Relaxed crystal structures

TlF3 (Pnma), relaxed in r2SCAN:
{"group": "Pnma", "cell": {"a": 5.906, "b": 7.023, "c": 4.832}, "sites": [["Tl", "4c", 0.3704, 0.25, 0.04], ["F", "4c", 0.5362, 0.25, 0.6321], ["F", "8d", 0.1627, 0.0675, 0.3403]]}

Rb3TlF4 (Pm-3m), relaxed in r2SCAN:
{"group": "Pm-3m", "cell": {"a": 5.615}, "sites": [["Tl", "1a", 0, 0, 0], ["Rb", "3c", 0, 0.5, 0.5], ["F", "3d", 0.5, 0, 0], ["F", "1b", 0.5, 0.5, 0.5]]}

RbF (P63/mmc), relaxed in r2SCAN:
{"group": "P6_3/mmc", "cell": {"a": 4.745, "c": 5.597}, "sites": [["Rb", "2c", "1/3", "2/3", 0.25], ["F", "2d", "1/3", "2/3", 0.75]]}

RbF (P63/mmc), relaxed in r2SCAN:
{"group": "P6_3/mmc", "cell": {"a": 3.867, "c": 6.921}, "sites": [["Rb", "2a", 0, 0, 0], ["F", "2c", "1/3", "2/3", 0.25]]}
